Relaxed structures: Pnma LaInO3(001) on R-3m Ba3Nb2O8(01-12)

1 cell of LaInO3(001) on 1 of Ba3Nb2O8(01-12), with [100] along [2-1-10]; the film is strained by +1.1% and −3.8% in the plane and +1.3% along its normal. The learned potential PET-MAD placed the film on the substrate, for up to three pairs of terminations. DFT then relaxed up to 6 Å on each side of the interface, with the rest of the substrate held and the rest of the film rigid, and the same atoms of each slab alone.

The interface (12 Ba, 14 In, 14 La, 8 Nb and 74 O atoms), relaxed in r2SCAN+rVV10:
122
Lattice="6.0061 0 0 0 7.9162 0 0 0 53.76" pbc="T T F"
O 5.458 5.894 7.412
Ba 3.135 4.947 7.988
O 5.462 0.85 8.379
Nb 5.957 7.051 8.745
O 1.791 6.821 9.213
O 1.66 3.398 9.577
O 4.47 3.591 9.709
Ba 3.26 1.135 9.855
O 4.791 6.671 10.156
Nb 0.084 3.256 10.561
O 5.942 1.651 11.459
Ba 3.021 5.156 11.603
O 0.237 4.549 11.876
O 2.933 7.822 12.213
Ba 6.002 7.215 12.568
O 3.044 2.883 12.768
Nb 3.003 1.216 13.534
O 1.495 5.683 14.246
O 4.511 5.683 14.246
Ba 0 3.359 14.418
O 1.495 1.036 14.59
O 4.511 1.036 14.59
Nb 3.003 5.503 15.302
O 3.003 3.849 16.108
Ba 0 7.45 16.282
O 3.003 6.827 16.594
O 0 2.17 16.918
Ba 3.003 1.547 17.23
O 0 5.148 17.404
Nb 0 3.494 18.209
O 1.508 0.045 18.922
O 4.498 0.045 18.922
Ba 3.003 5.638 19.094
O 1.508 3.314 19.266
O 4.498 3.314 19.266
Nb 0 7.781 19.978
O 0.066 6.081 20.666
Ba 3.02 1.781 20.979
O 0.014 1.153 21.328
O 2.961 4.404 21.606
Ba 0.099 3.834 21.846
O 3.258 7.347 21.922
Nb 3.136 5.765 22.849
O 1.772 1.992 23.634
O 4.756 5.5 23.689
O 4.632 2.49 23.845
Ba 0.006 7.865 23.811
O 1.605 5.707 23.889
Nb 3.172 1.927 24.828
O 3.592 0.199 25.322
Ba 0.195 4.093 25.37
O 2.441 2.892 26.287
O 5.149 2.319 27.024
O 5.14 5.663 27.152
O 0.794 0.04 27.332
La 4.282 0.037 27.693
In 1.021 2.001 28.052
La 3.789 3.968 28.134
In 0.946 6.082 28.224
O 1.345 4.052 28.609
O 2.934 1.596 29.106
O 2.921 6.435 29.091
O 0.005 1.702 29.932
O 5.985 6.398 30.045
O 4.357 4.014 30.379
La 1.444 0.113 30.931
In 4.123 1.995 30.941
In 4.087 6.024 30.958
La 0.756 4.017 31.077
O 3.8 0.058 31.654
O 2.29 2.468 32.091
O 2.301 5.537 32.108
O 5.287 2.477 32.75
O 5.29 5.535 32.747
O 0.815 0.049 33.192
La 3.777 4.008 33.801
La 4.441 0.05 33.948
In 1.105 2.028 33.876
In 1.106 5.987 33.874
O 1.397 4.008 34.557
O 2.929 1.578 35.001
O 2.93 6.436 35
O 5.931 1.577 35.648
O 5.934 6.436 35.649
O 4.401 4.007 36.092
La 1.439 0.049 36.701
In 4.108 2.028 36.774
La 0.774 4.007 36.848
In 4.11 5.987 36.774
O 3.818 0.049 37.457
O 2.286 2.477 37.901
O 2.284 5.539 37.899
O 5.287 2.477 38.549
O 5.29 5.535 38.546
O 0.815 0.049 38.991
La 3.777 4.008 39.6
La 4.441 0.05 39.747
In 1.105 2.028 39.674
In 1.106 5.987 39.673
O 1.397 4.008 40.356
O 2.929 1.578 40.8
O 2.93 6.436 40.798
O 5.922 1.542 41.431
O 5.924 6.474 41.431
O 4.418 4.007 41.883
La 1.445 0.051 42.499
In 4.13 2.039 42.577
In 4.132 5.977 42.577
La 0.762 4.007 42.664
O 3.807 0.049 43.237
O 2.251 2.399 43.568
O 2.254 5.61 43.569
O 5.362 2.455 44.346
O 5.367 5.556 44.341
O 0.761 0.051 45.179
In 1.261 2.07 45.437
In 1.261 5.949 45.434
La 4.297 0.056 45.507
La 3.861 4.011 45.568
O 1.251 4.01 46.1
O 3.184 1.867 46.319
O 3.184 6.153 46.315

The strained slab of Pnma LaInO3(001) alone (14 In, 14 La and 42 O atoms), relaxed in r2SCAN+rVV10:
70
Lattice="6.0061 0 0 0 7.9162 0 0 0 33.6" pbc="T T F"
O 1.445 0.043 7.339
O 4.938 2.094 7.265
O 4.938 5.908 7.265
La 3.81 0.043 7.746
In 0.835 1.933 8.117
La 3.846 4.001 8.07
In 0.835 6.069 8.116
O 1.399 4.001 8.227
O 2.801 1.652 9.249
O 2.801 6.349 9.249
O 0.027 1.696 10.038
O 0.027 6.306 10.037
O 4.415 4.001 10.303
La 1.459 0.043 10.954
In 4.119 2.007 10.978
In 4.119 5.994 10.977
La 0.817 4.001 11.06
O 3.825 0.043 11.664
O 2.321 2.499 12.146
O 2.322 5.503 12.146
O 5.294 2.471 12.774
O 5.297 5.528 12.771
O 0.822 0.043 13.217
La 3.785 4.001 13.826
In 1.113 2.021 13.9
In 1.114 5.981 13.899
La 4.449 0.043 13.973
O 1.405 4.001 14.581
O 2.936 1.571 15.025
O 2.938 6.429 15.024
O 5.938 1.57 15.672
O 5.942 6.43 15.673
O 4.409 4 16.116
La 1.446 0.042 16.725
In 4.116 2.021 16.798
In 4.117 5.98 16.798
La 0.781 4.001 16.873
O 3.825 0.042 17.481
O 2.293 2.47 17.925
O 2.292 5.532 17.924
O 5.294 2.471 18.573
O 5.297 5.528 18.57
O 0.822 0.043 19.016
La 3.785 4.001 19.624
In 1.113 2.021 19.699
In 1.114 5.981 19.698
La 4.449 0.043 19.772
O 1.405 4.001 20.38
O 2.936 1.571 20.824
O 2.938 6.429 20.823
O 5.93 1.535 21.455
O 5.931 6.467 21.455
O 4.425 4.001 21.908
La 1.452 0.044 22.523
In 4.138 2.032 22.602
In 4.139 5.97 22.602
La 0.769 4 22.689
O 3.815 0.042 23.262
O 2.259 2.392 23.592
O 2.261 5.603 23.593
O 5.37 2.448 24.37
O 5.374 5.549 24.366
O 0.768 0.045 25.203
La 4.305 0.05 25.532
In 1.268 2.063 25.461
In 1.268 5.943 25.458
La 3.869 4.004 25.593
O 1.259 4.003 26.125
O 3.192 1.86 26.344
O 3.192 6.146 26.339
